Relaxed structures: Fm-3m Pt(110) on Fm-3m Co2MnGe(110)

2 cells of Pt(110) on 1 of Co2MnGe(110), with [001] along [1-10]; the film is strained by +1.9% and +1.9% in the plane and −1.8% along its normal. The learned potential PET-MAD placed the film on the substrate, for up to three pairs of terminations. DFT then relaxed up to 6 Å on each side of the interface, with the rest of the substrate held and the rest of the film rigid, and the same atoms of each slab alone.

The interface (12 Co, 6 Ge, 6 Mn and 18 Pt atoms), relaxed in r2SCAN+rVV10:
42
Lattice="4.0087 0 0 0 5.6692 0 0 0 35.84" pbc="T T F"
Ge 2.004 0 6.537
Co 0 1.417 6.537
Mn 2.004 2.835 6.537
Co 0 4.252 6.537
Mn 0 0 8.542
Co 2.004 1.417 8.542
Ge 0 2.835 8.542
Co 2.004 4.252 8.542
Ge 2.004 0 10.546
Co 0 1.417 10.546
Mn 2.004 2.835 10.546
Co 0 4.252 10.546
Mn 0 0 12.535
Ge 0 2.835 12.531
Co 2.005 1.413 12.565
Co 2.005 4.256 12.565
Co 0.001 1.411 14.514
Co 0.001 4.258 14.514
Ge 2.005 0 14.598
Mn 2.005 2.835 14.601
Ge 0.001 2.835 16.447
Mn 0.001 0 16.465
Co 2.005 1.415 16.633
Co 2.005 4.254 16.633
Pt 0.001 1.432 18.533
Pt 0.001 4.237 18.533
Pt 2.006 0 19.791
Pt 2.006 2.835 19.838
Pt 0.003 1.413 21.218
Pt 0.003 4.255 21.218
Pt 2.009 5.668 22.549
Pt 2.009 2.834 22.565
Pt 0.005 1.417 23.934
Pt 0.005 4.251 23.934
Pt 2.01 2.834 25.268
Pt 2.01 5.668 25.268
Pt 0.008 1.417 26.608
Pt 0.008 4.251 26.608
Pt 2.018 2.833 28.117
Pt 2.018 5.668 28.117
Pt 0.015 1.414 29.224
Pt 0.015 4.249 29.224

The slab of Fm-3m Co2MnGe(110) alone (12 Co, 6 Ge and 6 Mn atoms), relaxed in r2SCAN+rVV10:
24
Lattice="4.0087 0 0 0 5.6692 0 0 0 23.04" pbc="T T F"
Ge 2.004 0 6.509
Co 0 1.417 6.509
Mn 2.004 2.835 6.509
Co 0 4.252 6.509
Mn 0 0 8.513
Co 2.004 1.417 8.513
Ge 0 2.835 8.513
Co 2.004 4.252 8.513
Ge 2.004 0 10.518
Co 0 1.417 10.518
Mn 2.004 2.835 10.518
Co 0 4.252 10.518
Mn 0 0 12.518
Co 2.004 1.411 12.521
Ge 0 2.834 12.522
Co 2.004 4.258 12.521
Ge 2.005 0 14.55
Co 0 1.414 14.514
Mn 2.005 2.834 14.513
Co 0 4.255 14.514
Mn 0 0 16.548
Co 2.005 1.474 16.504
Ge 0 2.834 16.529
Co 2.005 4.194 16.504

The strained slab of Fm-3m Pt(110) alone (18 Pt atoms), relaxed in r2SCAN+rVV10:
18
Lattice="4.0087 0 0 0 5.6692 0 0 0 24" pbc="T T F"
Pt 0.037 1.525 6.719
Pt 0.037 4.359 6.719
Pt 2.038 0.083 7.823
Pt 2.038 2.917 7.823
Pt 0.026 1.431 9.337
Pt 0.026 4.266 9.337
Pt 2.028 2.834 10.636
Pt 2.028 5.668 10.636
Pt 0.022 1.418 12.015
Pt 0.022 4.253 12.015
Pt 2.027 0 13.348
Pt 2.027 2.835 13.348
Pt 0.025 1.418 14.688
Pt 0.025 4.253 14.688
Pt 2.035 -0.001 16.197
Pt 2.035 2.834 16.197
Pt 0.032 1.415 17.305
Pt 0.032 4.25 17.305
